Relaxed structures: amorphous SiO2/HfO2 with an oxide layer of 75% Ho and 25% Y

Each slab has the added oxide between SiO2 below and HfO2 above. Learned potentials melted, quenched and relaxed it. DFT then relaxed only its middle, for up to 12 steps.

A slab (Hf24Ho6O108Si24Y2), relaxed in r2SCAN:
164
Lattice="10.5 0 0 0 10.5 0 0 0 29" pbc="T T F"
O 4.413 2.258 5.118
O 3.94 5.146 5.168
O 2.058 3.404 5.307
O 4.41 7.723 5.423
O 5.436 10.142 5.51
O 2.868 0.084 5.579
O 1.858 6.798 5.578
O 9.622 7.086 5.626
Si 3.628 3.621 5.652
O 0.536 1.276 5.816
O 7.02 7.79 5.784
Si 4.308 0.776 5.867
Si 3.434 6.524 5.904
O 0.703 9.109 5.997
O 10.113 3.799 6.148
Si 5.616 8.594 6.073
Si 0.883 2.815 6.236
O 7.891 5.193 6.257
Si 0.564 7.515 6.254
Si 1.424 10.497 6.315
Si 8.194 6.815 6.378
Si 8.693 3.921 6.921
O 8.135 2.381 6.969
O 3.928 3.719 7.241
O 4.317 1.161 7.459
O 3.536 6.479 7.514
O 5.439 8.671 7.69
O 1.507 2.741 7.753
O 1.609 0.13 7.937
O 0.491 7.145 7.851
O 6.822 0.281 7.987
O 8.406 7.182 7.958
Si 4.563 2.6 8.196
Si 7.302 1.797 8.253
O 6.127 2.892 8.293
O 8.848 4.271 8.482
Si 1.221 1.483 8.74
Si 6.03 9.64 8.841
Si 9.74 7.282 8.897
O 10.16 1.438 9.096
Si 3.438 6.274 9.184
O 4.066 2.795 9.671
O 2.543 4.925 9.654
O 4.959 5.99 9.733
O 7.851 1.817 9.796
O 4.964 10.438 9.763
O 9.914 6.015 9.93
O 9.614 8.486 9.907
O 6.876 8.733 9.863
Si 8.913 4.759 9.97
O 2.837 7.576 10.014
O 1.795 2.105 10.182
Si 2.789 3.472 10.353
Si 9.337 1.91 10.45
O 7.48 5.22 10.489
O 9.515 3.544 10.874
Si 5.985 5.643 10.957
Si 4.71 0.028 11.365
O 0.899 9.088 11.366
Si 2.423 8.351 11.454
Si 9.875 8.37 11.544
Si 6.872 8.536 11.478
O 3.206 9.876 11.537
O 9.816 1.053 11.677
O 5.473 4.333 11.744
O 6.299 7.027 11.791
O 4.744 1.542 11.885
O 3.062 3.501 11.946
O 8.358 8.861 12.038
O 5.817 9.604 12.111
Ho 1.334 0.763 12.332
Si 4.626 3.11 12.458
O 10.155 7.163 12.551
O 2.591 7.488 12.746
Ho 9.416 5.104 13.397
O 1.365 9.799 13.841
O 4.99 3.055 13.966
O 1.827 1.912 14.084
O 9.816 3.207 14.217
O 0.77 5.508 14.494
Ho 1.108 7.708 14.503
O 7.944 5.631 14.684
Hf 1.282 3.656 15.038
Hf 1.682 0.382 15.479
O 9.689 8.099 15.597
O 10.158 0.48 15.719
O 3.622 0.35 15.935
Y 4.854 2.178 15.931
Y 7.755 7.27 15.903
Ho 8.847 2.15 15.966
O 3.039 3.744 16.011
O 6.837 1.09 16.192
O 1.542 9.015 16.45
O 0.333 3.24 16.668
Hf 10.004 9.506 17.097
O 8.075 8.832 17.48
O 1.632 0.808 17.708
O 8.309 3.5 17.73
O 5.304 3.601 17.681
O 5.164 9.039 17.723
Ho 3.444 4.935 17.801
O 1.524 6.06 17.761
O 5.315 6.244 17.786
O 8.341 6.208 17.768
O 8.778 0.757 17.911
Hf 6.763 10.41 17.944
O 4.937 1.052 17.981
Ho 10.173 4.875 17.972
Hf 3.396 10.186 17.952
Hf 6.804 4.789 18.358
O 10.358 8.501 18.87
O 3.084 8.559 19.114
O 3.115 3.283 19.19
Hf 5.063 7.602 19.289
Hf 1.461 1.973 19.381
Hf 8.672 2.139 19.406
O 10.412 3.316 19.401
Hf 1.521 7.257 19.369
Hf 8.463 7.59 19.379
Hf 4.974 2.381 19.451
O 6.803 8.695 19.628
O 6.821 0.935 19.73
O 3.265 0.776 19.831
O 6.753 3.455 19.815
O 3.342 6.152 19.813
O 10.304 0.867 19.939
O 6.838 6.17 19.874
O 10.224 6.156 19.855
O 1.539 2.026 21.492
O 5.04 2.024 21.49
O 8.541 2.024 21.49
O 1.539 7.277 21.5
O 5.039 7.275 21.495
O 8.544 7.274 21.498
O 8.543 4.749 21.69
O 1.542 4.751 21.692
O 5.04 4.75 21.691
O 1.542 9.999 21.689
O 5.042 9.998 21.687
O 8.546 9.997 21.69
Hf 3.292 0.614 21.975
Hf 6.794 0.612 21.974
Hf 10.293 0.614 21.977
Hf 3.291 5.865 21.983
Hf 6.793 5.863 21.981
Hf 10.292 5.865 21.984
Hf 1.541 3.277 23.078
Hf 5.041 3.275 23.076
Hf 8.542 3.275 23.076
Hf 1.542 8.53 23.082
Hf 5.042 8.528 23.079
Hf 8.544 8.527 23.081
O 3.294 1.983 23.446
O 6.792 1.983 23.444
O 10.289 1.981 23.449
O 6.789 7.235 23.45
O 3.29 4.423 23.506
O 6.792 4.423 23.504
O 10.292 4.422 23.506
O 3.297 7.234 23.455
O 10.29 7.232 23.458
O 3.291 9.676 23.502
O 6.793 9.675 23.502
O 10.294 9.674 23.506

A slab (Hf24Ho6O108Si24Y2), relaxed in r2SCAN:
164
Lattice="10.5 0 0 0 10.5 0 0 0 29" pbc="T T F"
O 0.461 9.756 5.172
O 0.655 1.933 5.278
O 9.621 7.134 5.367
O 3.019 0.403 5.605
O 9.746 4.379 5.671
Si 1.363 0.512 5.781
Si 9.87 8.713 5.866
O 8.379 9.39 5.856
Si 10.28 2.947 6.262
Si 9.252 5.818 6.315
O 5.738 10.232 6.285
O 7.651 5.815 6.721
O 3.642 8.702 6.723
Si 4.124 10.233 6.662
O 8.962 2.128 6.8
O 4.944 6.432 6.799
Si 7.14 9.61 6.913
O 2.16 6.698 7.262
O 0.056 8.493 7.319
O 1.25 0.537 7.398
Si 3.674 7.267 7.434
Si 6.43 6.566 7.513
O 0.745 3.134 7.578
O 6.796 8.162 7.576
O 10.139 5.967 7.671
Si 0.728 7.141 7.914
O 7.773 0.113 8.026
O 4.055 0.388 8.156
Si 8.644 1.46 8.252
Si 0.999 1.764 8.435
O 6.143 5.999 9.035
O 3.961 7.389 9.029
O 10.056 1.329 9.082
O 7.805 2.5 9.182
O 2.226 1.893 9.439
Si 3.654 1.118 9.542
O 0.697 7.435 9.478
Si 4.816 6.265 9.934
O 4.768 2.184 9.992
O 4.201 4.744 10.014
O 3.462 0.054 10.754
Si 7.843 2.822 10.757
Si 4.875 3.547 10.892
Si 0.154 7.915 10.899
O 6.526 3.692 11.144
O 9.202 3.639 11.226
O 0.001 9.462 11.234
O 5.124 6.689 11.428
O 9.256 7.159 11.392
O 7.888 1.402 11.6
O 1.368 7.298 11.787
O 5.742 10.3 12.037
Si 4.141 10.191 12.162
O 4.184 3.447 12.326
O 3.604 8.667 12.492
Si 9.877 4.189 12.594
O 0.867 4.798 12.59
Si 6.916 0.696 12.73
Si 8.676 6.965 12.896
Si 2.322 7.779 12.937
O 8.802 5.336 13.182
Y 9.974 10.13 13.156
O 7.184 7.328 13.385
O 3.721 0.592 13.465
O 2.879 6.306 13.511
Ho 5.181 6.561 13.51
O 6.362 1.912 13.635
O 7.836 10.163 13.555
O 9.777 3.119 13.788
O 9.519 7.947 13.904
Si 1.718 5.171 13.95
O 1.417 8.649 13.984
O 0.929 0.76 14.219
Ho 4.352 2.782 14.305
Ho 7.646 3.631 14.477
O 2.277 3.822 14.643
O 5.609 4.709 14.576
Hf 2.513 10.229 14.925
O 0.871 6.011 15.034
O 3.815 8.435 15.043
Y 7.612 8.596 15.316
Ho 0.621 2.44 15.543
O 8.546 1.778 15.597
Hf 0.278 7.83 15.774
O 5.821 7.185 15.939
O 9.552 9.628 15.979
O 2.571 1.255 16.148
O 6.004 2.666 16.072
O 6.502 10.477 16.081
Si 7.087 1.479 16.202
O 9.006 7.086 16.334
O 8.083 4.439 16.404
Si 4.393 7.824 16.402
O 1.664 9.242 16.567
Ho 5.834 4.922 16.956
O 3.698 6.641 17.355
O 0.545 4.101 17.487
O 0.351 1.44 17.617
O 3.762 4.007 17.553
Hf 9.174 5.519 17.635
O 4.432 8.954 17.558
Hf 9.213 0.069 17.709
O 0.67 6.763 17.675
O 7.515 1.449 17.852
Hf 2.203 5.163 18.038
Hf 2.084 0.182 18.081
O 7.317 6.127 18.14
O 7.785 9.186 18.208
O 3.91 1.111 18.273
Ho 5.803 10.465 18.328
O 0.039 9.588 18.743
O 5.903 3.764 18.911
O 9.11 3.97 19.226
Hf 0.373 2.73 19.303
Hf 4.09 2.794 19.264
O 2.419 9.051 19.347
Hf 7.282 7.631 19.415
Hf 4.053 7.816 19.373
Hf 0.664 7.87 19.41
Hf 7.514 2.744 19.476
O 2.177 3.825 19.538
O 9.285 6.895 19.72
O 1.866 1.297 19.803
O 9.213 1.389 19.804
O 2.287 6.494 19.763
O 5.675 8.961 19.795
O 5.795 1.474 19.939
O 5.542 6.484 19.883
O 0.442 2.521 21.498
O 3.939 2.522 21.495
O 7.441 2.523 21.496
O 0.444 7.773 21.492
O 3.942 7.772 21.493
O 7.444 7.773 21.492
O 0.438 5.245 21.692
O 3.942 5.245 21.691
O 7.439 5.245 21.69
O 0.441 10.494 21.692
O 3.941 10.495 21.688
O 7.443 10.497 21.69
Hf 2.191 1.109 21.98
Hf 5.692 1.11 21.977
Hf 9.193 1.11 21.981
Hf 2.19 6.359 21.976
Hf 5.691 6.361 21.977
Hf 9.189 6.359 21.978
Hf 0.44 3.773 23.082
Hf 3.941 3.772 23.08
Hf 7.438 3.773 23.08
Hf 0.441 9.02 23.079
Hf 3.941 9.023 23.078
Hf 7.442 9.024 23.078
O 2.19 7.727 23.447
O 5.693 7.729 23.448
O 9.191 7.728 23.449
O 2.191 2.477 23.453
O 5.69 2.476 23.45
O 9.192 2.478 23.453
O 2.191 4.918 23.503
O 5.69 4.919 23.505
O 9.187 4.919 23.506
O 2.192 10.168 23.506
O 5.691 10.169 23.502
O 9.19 10.17 23.507

A slab (Hf24Ho6O108Si24Y2), relaxed in r2SCAN:
164
Lattice="10.5 0 0 0 10.5 0 0 0 29" pbc="T T F"
O 3.448 8.718 5.114
O 6.03 9.548 5.244
O 0.634 7.739 5.269
O 8.596 8.468 5.602
O 4.009 0.845 5.71
Si 2.166 7.961 5.84
Si 4.506 9.771 5.825
O 7.993 0.663 5.875
O 9.42 3.087 5.994
Si 7.485 9.611 6.016
O 9.349 5.873 6.085
O 2.666 6.396 6.066
O 3.148 3.468 6.177
Si 9.773 7.464 6.158
O 10.472 0.589 6.26
Si 9.185 1.55 6.553
Si 3.411 1.947 6.773
Si 9.834 4.478 6.799
Si 2.521 4.906 6.774
O 0.948 4.583 6.948
O 1.863 9.152 6.954
O 7.18 6.29 7.059
Si 1.078 0.036 7.315
O 2.069 1.305 7.431
O 4.611 9.432 7.423
O 7.209 9.273 7.579
O 10.144 7.732 7.735
O 4.399 2.02 8.07
O 5.582 4.434 8.146
O 3.348 5.159 8.131
O 8.902 1.745 8.153
O 9.188 4.302 8.287
Si 6.433 5.876 8.315
Si 5.838 8.989 8.377
O 0.243 10.16 8.655
O 5.655 7.423 8.766
Si 4.973 3.21 9.012
Si 10.419 8.617 9.079
Si 9.349 2.946 9.156
Si 2.917 4.936 9.644
O 0.313 2.517 9.767
O 7.04 5.443 9.829
O 1.134 7.778 9.797
O 5.636 9.62 9.845
O 1.317 5.067 9.922
O 6.099 2.878 10.129
O 3.732 3.639 10.063
O 9.405 8.94 10.38
O 8.529 3.263 10.519
Si 7.113 4.046 10.647
O 3.219 6.307 10.562
Si 1.503 6.504 10.714
Ho 4.991 7.929 10.89
Si 0.53 2.086 11.291
O 2.074 1.563 11.572
O 10.01 0.856 11.66
Si 9.78 9.76 11.751
O 6.598 7.174 11.962
O 6.86 4.467 12.212
O 0.906 6.441 12.173
O 0.749 9.089 12.163
O 0.352 3.345 12.324
O 3.393 8.142 12.424
Si 6.825 5.943 12.925
Si 2.723 1.358 13.024
Si 2.1 8.834 13
O 8.922 9.299 13.059
O 4.308 1.622 13.25
Ho 10.029 7.403 13.525
O 2.433 10.351 13.57
Si 0.838 3.635 13.841
O 8.263 6.09 13.763
O 1.802 2.214 14.113
O 5.786 6.024 14.171
O 2.022 4.669 14.282
O 1.714 8.068 14.4
Si 5.191 0.846 14.473
Y 3.632 6.317 14.547
O 4.992 9.768 14.504
O 6.76 1.235 14.659
O 10.105 3.758 14.856
Ho 8.046 9.767 15.354
Ho 8.234 2.742 15.484
O 9.318 7.815 15.522
Hf 7.619 6.376 15.725
Y 3.057 9.576 15.682
O 9.461 0.947 15.762
O 4.267 1.325 15.777
Ho 2.917 3.132 15.871
O 6.725 8.085 15.997
O 7.035 4.468 16.083
O 4.166 4.802 16.061
O 3.917 7.667 16.189
O 1.337 9.898 17.329
O 8.972 5.984 17.37
O 6.605 2.5 17.54
O 1.373 2.901 17.451
O 9.257 2.851 17.54
Hf 5.479 4.347 17.527
O 9.131 9.724 17.511
Hf 10.268 0.92 17.647
O 1.198 6.083 17.559
Ho 10.339 7.905 17.562
Hf 5.339 8.2 17.576
O 4.008 9.878 17.633
O 6.528 10.005 17.558
O 6.232 6.286 17.694
O 4.072 2.767 17.751
Hf 5.147 1.04 18.03
Hf 10.406 4.504 17.972
O 3.681 4.758 18.987
O 3.682 7.864 18.966
Hf 7.738 6.231 19.143
Hf 2.482 6.309 19.139
Hf 7.832 9.707 19.126
Hf 2.487 9.762 19.094
O 8.948 0.992 19.247
Hf 7.853 2.74 19.159
Hf 2.585 2.808 19.163
O 8.881 7.886 19.223
O 1.142 1.035 19.45
O 8.982 4.535 19.439
O 3.66 1.018 19.459
O 6.437 4.401 19.484
O 1.171 8.106 19.534
O 6.381 8.111 19.508
O 6.417 1.035 19.643
O 1.14 4.434 19.604
O 2.285 2.777 21.232
O 7.535 2.767 21.233
O 2.288 6.265 21.227
O 7.537 6.269 21.23
O 2.287 9.768 21.231
O 7.538 9.763 21.232
O 5.01 2.766 21.426
O 10.258 2.771 21.423
O 5.012 6.266 21.423
O 10.261 6.269 21.42
O 5.012 9.765 21.423
O 10.263 9.771 21.425
Hf 0.876 1.022 21.716
Hf 6.127 1.016 21.716
Hf 0.879 4.52 21.713
Hf 6.127 4.518 21.715
Hf 0.879 8.018 21.711
Hf 6.13 8.016 21.716
Hf 3.542 2.768 22.814
Hf 8.792 2.768 22.816
Hf 3.543 6.266 22.811
Hf 8.795 6.267 22.813
Hf 3.543 9.765 22.814
Hf 8.793 9.766 22.815
O 2.249 1.023 23.185
O 4.689 1.014 23.239
O 7.499 1.017 23.186
O 9.94 1.019 23.241
O 2.25 4.524 23.189
O 4.692 4.516 23.239
O 7.502 4.52 23.186
O 9.943 4.518 23.239
O 2.251 8.017 23.183
O 4.692 8.015 23.24
O 7.502 8.018 23.189
O 9.943 8.017 23.236

A slab (Hf24Ho6O108Si24Y2), relaxed in r2SCAN:
164
Lattice="10.5 0 0 0 10.5 0 0 0 29" pbc="T T F"
O 6.463 9.793 5.14
O 0.962 0.732 5.193
O 8.982 10.395 5.2
O 3.79 0.089 5.421
O 9.45 2.54 5.441
O 8.366 7.775 5.378
O 7.145 3.904 5.52
Si 7.912 9.303 5.718
Si 9.97 1.032 5.801
O 9.337 5.275 5.75
O 4.889 5.607 5.824
O 4.597 8.189 5.868
Si 5.062 9.721 5.978
Si 2.286 0.317 6.057
O 4.737 3.018 6.064
Si 8.681 3.822 6.088
Si 5.747 4.28 6.255
Si 9.066 6.73 6.432
Si 4.341 6.861 6.729
O 0.046 7.358 6.762
O 1.889 9.407 6.769
O 2.49 1.681 6.931
O 2.732 6.909 7.074
Si 3.699 2.698 7.253
Si 1.471 7.931 7.326
O 9.979 0.842 7.417
O 7.829 9.237 7.352
O 5.452 10.163 7.517
O 8.748 3.639 7.708
O 8.011 6.479 7.692
O 3.157 4.156 7.794
O 6.177 4.528 7.806
O 5.326 6.929 8.038
O 0.675 4.201 8.432
Si 6.609 5.971 8.413
Si 6.807 9.943 8.407
O 4.516 2.015 8.472
O 7.684 0.699 8.946
Si 9.341 0.805 8.917
O 1.356 8.245 8.899
Si 9.729 3.742 9.005
Si 2.114 4.196 9.029
O 9.703 2.237 9.631
O 6.484 8.816 9.554
O 9.958 10.026 9.665
Si 4.082 2.663 9.944
O 2.439 2.833 9.863
O 2.302 5.481 9.976
O 6.832 5.862 10.014
O 9.479 4.871 10.147
Si 0.507 8.85 10.145
O 4.568 4.233 10.283
O 4.3 7.037 10.337
O 10.11 7.545 10.56
Si 5.32 8.313 10.584
Si 3.714 5.593 10.75
O 4.515 9.586 10.966
Si 9.885 6.081 11.198
O 4.357 1.872 11.299
O 1.442 9.473 11.283
Si 6.971 6.146 11.604
O 6.123 7.562 11.865
O 8.489 6.279 12.055
Y 3.108 10.495 12.137
O 0.461 5.722 12.312
O 3.627 5.442 12.367
O 6.297 5.165 12.726
Ho 4.344 3.121 13.123
O 2.332 1.935 13.32
O 3.619 8.538 13.482
Hf 4.799 6.674 13.635
O 4.923 1.071 13.798
Ho 0.431 6.214 14.354
O 6.42 7.288 14.491
O 1.655 4.095 14.736
Si 1.93 2.458 14.783
O 4.806 4.843 14.779
Ho 7.348 5.181 14.947
O 1.178 8.298 14.858
Si 2.797 8.398 14.875
O 8.999 6.552 15.067
O 8.188 3.062 15.331
O 3.475 6.941 15.327
O 3.467 2.593 15.509
O 8.276 0.123 15.596
Hf 4.605 0.7 15.621
O 2.98 9.809 15.737
O 0.941 1.621 15.753
Ho 7.671 8.341 15.84
Hf 3.102 4.844 16.032
Si 7.93 1.643 16.068
O 1.4 6.03 16.408
O 5.711 9.65 16.378
O 6.257 1.838 16.458
Ho 0.842 9.904 16.651
O 6.893 6.394 16.828
O 8.708 1.672 17.576
O 2.174 3.875 17.593
O 4.483 4.573 17.726
O 9.558 8.031 17.668
O 4.173 0.993 17.823
Y 0.319 2.741 17.794
O 9.807 4.789 18
Hf 0.467 6.553 18.003
Hf 5.474 2.669 18.22
O 4.75 7.877 18.242
O 1.751 8.393 18.183
O 0.916 0.684 18.325
Hf 5.436 9.85 18.328
Hf 5.791 6.061 18.362
O 6.834 4.079 18.684
O 7.328 9.371 18.676
O 6.441 1.177 19.211
Hf 8.396 0.937 19.448
O 1.881 6.138 19.393
Ho 2.642 1.078 19.514
Hf 2.87 4.354 19.467
Hf 8.539 4.694 19.519
Hf 3.149 7.809 19.496
Hf 8.597 8.074 19.491
O 7.288 6.465 19.613
O 1.553 2.939 19.818
O 4.279 2.822 19.899
O 9.256 2.753 19.933
O 4.041 9.712 19.943
O 4.329 6.113 20.026
O 9.771 6.402 19.993
O 9.504 9.824 20.056
O 8.347 8.027 21.649
O 3.092 1.028 21.666
O 8.345 1.033 21.651
O 3.093 4.517 21.672
O 8.345 4.529 21.652
O 3.095 8.015 21.665
O 5.615 1.029 21.849
O 5.619 8.025 21.845
O 0.37 1.029 21.861
O 0.37 4.527 21.864
O 5.617 4.527 21.855
O 0.373 8.03 21.856
Hf 9.754 2.779 22.143
Hf 9.756 6.279 22.139
Hf 4.502 9.775 22.143
Hf 9.757 9.779 22.14
Hf 4.498 2.777 22.151
Hf 4.5 6.275 22.15
Hf 7.086 1.03 23.234
Hf 7.089 4.53 23.237
Hf 7.088 8.029 23.232
Hf 1.837 1.025 23.252
Hf 1.835 4.524 23.256
Hf 1.837 8.024 23.25
O 3.129 2.77 23.63
O 8.376 2.783 23.609
O 3.128 6.274 23.625
O 8.377 6.283 23.604
O 3.129 9.771 23.613
O 8.376 9.78 23.601
O 0.685 2.776 23.68
O 5.937 2.779 23.671
O 0.685 6.279 23.677
O 5.938 6.282 23.671
O 0.686 9.777 23.678
O 5.937 9.779 23.664

A slab (Hf24Ho6O108Si24Y2), relaxed in r2SCAN:
164
Lattice="10.5 0 0 0 10.5 0 0 0 29" pbc="T T F"
O 3.967 4.629 5.011
O 3.258 1.998 5.246
O 1.226 3.705 5.302
O 4.621 7.228 5.344
Si 2.859 3.557 5.606
O 6.643 5.344 5.674
Si 5.016 5.669 5.758
O 6.356 9.007 6.008
O 9.648 1.973 6.075
O 9.304 4.615 6.054
O 8.404 7.239 6.112
O 3.869 9.921 6.063
O 8.76 9.915 6.236
Si 10.417 3.417 6.285
Si 4.815 8.59 6.278
Si 8.084 5.656 6.439
Si 3.644 0.997 6.493
Si 7.81 8.662 6.641
Si 8.967 0.831 7.023
O 5.014 1.647 7.082
O 2.965 3.715 7.217
O 4.716 5.544 7.336
O 2.458 1.23 7.635
O 7.546 1.38 7.582
O 0.539 3.223 7.804
O 4.599 8.04 7.807
O 2.336 6.853 7.991
O 8.011 5.58 8.067
Si 6.07 1.26 8.229
Si 2.073 2.758 8.17
Si 3.93 6.607 8.234
O 9.85 0.458 8.318
O 7.625 8.585 8.274
O 5.637 10.237 8.597
O 10.43 6.488 8.791
O 0.984 8.976 8.883
Si 1.236 7.389 9.079
Si 9.132 5.719 9.328
Si 6.641 9.265 9.397
O 5.866 2.228 9.472
Si 0.076 10.147 9.524
O 2.538 2.871 9.675
O 4.185 6.291 9.796
O 9.88 4.513 10.245
O 5.914 8.144 10.227
O 0.86 0.587 10.535
O 8.237 6.432 10.514
O 9.49 9.328 10.505
O 1.599 7.131 10.6
O 7.138 10.311 10.575
O 7.045 4.177 10.685
Si 5.955 3.014 10.846
Si 4.872 7.184 10.948
Si 3.016 3.28 11.161
O 4.564 3.763 11.155
O 1.914 4.448 11.508
Si 7.245 5.569 11.453
Si 0.293 4.298 11.582
O 5.851 6.254 11.866
O 3.879 7.997 11.91
O 6.508 1.991 12.009
Si 6.924 0.41 12.063
Si 9.315 9.474 12.093
O 2.983 2.117 12.233
O 10.378 2.954 12.392
O 8.564 0.421 12.595
Ho 1.371 0.899 12.551
O 0.01 5.615 12.649
Ho 1.73 7.58 12.569
O 8.236 8.4 12.703
O 7.91 5.158 12.893
O 0.22 9.267 12.857
O 6.023 10.108 13.095
Si 9.268 5.421 13.688
Ho 4.509 8.758 13.875
O 2.643 9.884 13.901
Ho 9.172 2.229 14.153
O 3.02 6.959 14.177
Si 7.99 8.053 14.254
O 9.17 6.878 14.49
O 6.535 7.384 14.506
O 0.392 1.187 14.588
O 9.468 4.354 14.863
O 8.259 9.102 15.448
Y 1.417 10.153 15.609
O 8.17 1.639 16.096
Ho 2.805 6.548 16.148
O 4.527 8.226 16.155
Hf 6.073 6.587 16.326
O 1.058 8.009 16.331
O 1.28 4.949 16.457
Ho 9.987 6.266 16.49
O 4.661 5.245 16.803
O 7.735 5.629 16.769
Hf 8.186 10.443 16.96
O 10.217 10.256 17.467
O 2.682 10.183 17.733
O 6.134 10.436 17.659
O 2.845 2.478 17.93
O 10.009 2.451 17.999
Hf 1.117 3.699 18.009
Y 8.153 3.723 18.018
O 6.164 7.661 18.003
Hf 4.572 9.145 18.053
O 6.124 2.797 18.158
O 2.869 7.679 18.189
O 9.763 7.673 18.174
Hf 0.976 8.835 18.348
Hf 4.376 3.819 18.419
O 10.108 5.026 18.465
O 2.496 4.844 18.945
O 8.14 0.261 19.068
Hf 2.756 1.126 19.536
Hf 6.307 1.233 19.455
O 4.529 0.097 19.613
Hf 9.874 1.224 19.587
O 7.824 5.334 19.56
O 4.835 5.373 19.623
Hf 9.536 6.506 19.733
Hf 6.401 6.693 19.746
Hf 3.048 6.535 19.77
O 1.032 10.422 19.77
O 1.114 2.548 20.052
O 8.105 2.512 20.084
O 4.428 2.588 20.096
O 1.064 7.505 20.073
O 4.608 7.92 20.11
O 8.044 7.832 20.217
O 2.815 1.384 21.78
O 6.312 1.386 21.779
O 9.811 1.384 21.776
O 2.815 6.634 21.779
O 6.308 6.635 21.78
O 9.813 6.633 21.776
O 2.816 3.911 21.971
O 6.31 3.912 21.973
O 9.815 3.909 21.971
O 2.816 9.161 21.972
O 6.311 9.163 21.97
O 9.813 9.161 21.971
Hf 1.065 2.795 22.259
Hf 4.563 2.794 22.263
Hf 8.062 2.795 22.26
Hf 1.063 8.047 22.257
Hf 4.564 8.044 22.261
Hf 8.062 8.046 22.26
Hf 2.816 0.13 23.363
Hf 6.314 0.132 23.363
Hf 9.814 0.134 23.36
Hf 2.815 5.381 23.362
Hf 6.312 5.38 23.364
Hf 9.815 5.381 23.359
O 1.06 1.427 23.733
O 4.567 1.425 23.739
O 8.065 1.425 23.735
O 1.061 6.675 23.729
O 4.563 6.674 23.737
O 8.065 6.672 23.73
O 1.066 4.233 23.786
O 4.562 4.231 23.794
O 8.063 4.231 23.786
O 1.066 9.485 23.784
O 4.564 9.482 23.79
O 8.062 9.483 23.786

A slab (Hf24Ho6O108Si24Y2), relaxed in r2SCAN:
164
Lattice="10.5 0 0 0 10.5 0 0 0 30" pbc="T T F"
O 2.502 4.258 5.476
O 5.231 5.897 5.698
O 10.445 3.09 5.894
Si 3.899 4.96 6.126
O 7.493 2.953 6.32
O 7.966 6.501 6.355
Si 1.437 3.488 6.489
O 4.702 3.563 6.453
Si 9.06 3.06 6.835
Si 6.396 6.218 6.842
O 0.376 6.528 6.868
O 3.147 6.063 7.098
O 2.119 2.193 7.153
Si 6.14 3.351 7.202
Si 9.309 6.097 7.238
O 9.16 4.525 7.479
O 5.918 7.503 7.698
O 1.319 4.409 7.849
O 6.425 4.864 7.779
Si 1.668 5.991 7.788
O 9.197 1.808 7.868
O 5.834 2.175 8.272
O 5.696 10.062 8.436
O 3.481 0.656 8.518
Si 2.323 1.757 8.706
O 9.209 6.753 8.686
Si 5.029 0.92 8.936
Si 6.169 8.598 8.857
O 7.749 8.847 9.049
O 0.892 1.212 9.227
O 1.892 6.64 9.268
Si 9.854 1.72 9.351
O 2.94 2.882 9.697
Si 9.037 8.04 9.666
O 0.117 8.602 9.796
O 9.505 3.161 10.039
O 5.426 8.253 10.245
Si 1.411 7.746 10.326
O 9.361 0.679 10.501
O 4.942 1.289 10.517
O 2.772 8.62 10.613
Si 3.966 2.536 10.912
O 3.925 6.255 11.016
Si 4.14 7.841 11.1
O 8.654 7.777 11.207
O 4.871 3.791 11.258
O 9.996 5.147 11.469
Si 9.476 3.633 11.59
O 1.102 7.067 11.753
Si 4.639 5.191 12.048
O 2.954 2.032 12.102
Ho 0.141 0.539 12.171
O 8.07 3.724 12.439
O 0.018 2.718 12.451
O 5.964 5.844 12.592
Si 0.169 6.053 12.591
O 4.386 8.251 12.698
Si 8.832 8.188 12.777
O 10.005 9.275 13.095
O 3.56 4.886 13.211
O 2.68 10.22 13.164
Si 3.393 1.201 13.414
O 5.007 1.074 13.47
O 9.59 6.883 13.468
O 7.467 8.499 13.488
O 0.89 5.159 13.727
Si 3.347 8.868 13.814
Si 7.688 4.083 13.991
O 2.207 7.767 14.113
Ho 6.087 7.157 14.28
O 6.331 3.212 14.393
O 10.095 1.082 14.49
O 7.424 0.831 14.623
Si 6.033 1.618 14.629
O 2.708 1.76 14.744
Y 0.544 3.061 14.652
O 7.393 5.515 14.701
Hf 2.63 5.768 14.7
O 8.982 3.731 14.931
O 4.205 9.135 15.164
Y 0.406 8.515 15.383
Si 8.834 0.765 15.459
O 4.441 5.934 15.601
O 2.187 4.15 15.86
O 5.167 1.593 15.991
O 8.996 9.719 15.97
O 1.693 10.005 16.192
O 9.497 7.132 16.413
Hf 3.326 0.496 16.507
O 1.863 6.723 16.516
Ho 4.579 3.759 16.613
Ho 8.401 5.275 16.633
O 6.544 7.606 16.634
O 8.732 1.682 16.784
Ho 4.228 7.627 17.067
Hf 8.246 8.423 17.309
O 10.133 4.113 17.564
O 6.558 4.341 17.586
Hf 1.476 5.087 17.619
O 3.337 2.072 17.79
O 3.969 9.704 17.891
O 3.401 4.765 18.176
O 0.379 1.461 18.617
Hf 9.193 2.401 18.585
O 10.175 8.956 18.585
O 8.436 6.74 18.775
O 7.107 9.321 18.829
O 6.958 2.033 18.936
O 3.567 7.465 19.08
O 1.161 5.981 19.394
Hf 6.662 4.032 19.551
Hf 3.32 2.128 19.835
Hf 3.538 9.353 19.815
O 5.82 5.887 19.88
Hf 10.351 7.377 19.857
Hf 0.209 10.473 19.862
Hf 6.819 0.443 20.049
Hf 6.935 7.525 20.015
O 2.212 0.455 20.067
O 4.816 0.627 20.1
O 8.877 0.78 20.084
O 8.54 3.736 20.168
Ho 3.465 5.568 20.183
O 4.936 3.44 20.431
O 2.079 3.533 20.468
O 1.454 8.632 20.468
O 8.71 8.397 20.647
O 5.333 8.663 20.574
O 3.445 1.97 22.11
O 6.947 1.972 22.109
O 10.448 1.97 22.11
O 3.446 7.22 22.113
O 6.95 7.221 22.112
O 10.449 7.22 22.112
O 3.452 4.496 22.306
O 6.953 4.498 22.304
O 10.454 4.497 22.307
O 3.451 9.746 22.306
O 6.952 9.747 22.303
O 10.452 9.746 22.306
Hf 1.702 3.381 22.596
Hf 5.202 3.383 22.594
Hf 8.702 3.384 22.594
Hf 1.701 8.632 22.598
Hf 5.201 8.634 22.595
Hf 8.701 8.633 22.596
Hf 3.452 0.719 23.695
Hf 6.953 0.719 23.693
Hf 10.452 0.719 23.694
Hf 3.454 5.966 23.697
Hf 6.953 5.968 23.696
Hf 10.454 5.968 23.697
O 1.698 2.011 24.069
O 5.199 2.013 24.065
O 8.699 2.013 24.066
O 1.705 4.82 24.121
O 5.205 4.821 24.12
O 8.703 4.821 24.12
O 1.699 7.261 24.072
O 5.199 7.262 24.068
O 8.702 7.263 24.07
O 1.702 10.07 24.12
O 5.204 10.071 24.119
O 8.702 10.071 24.12
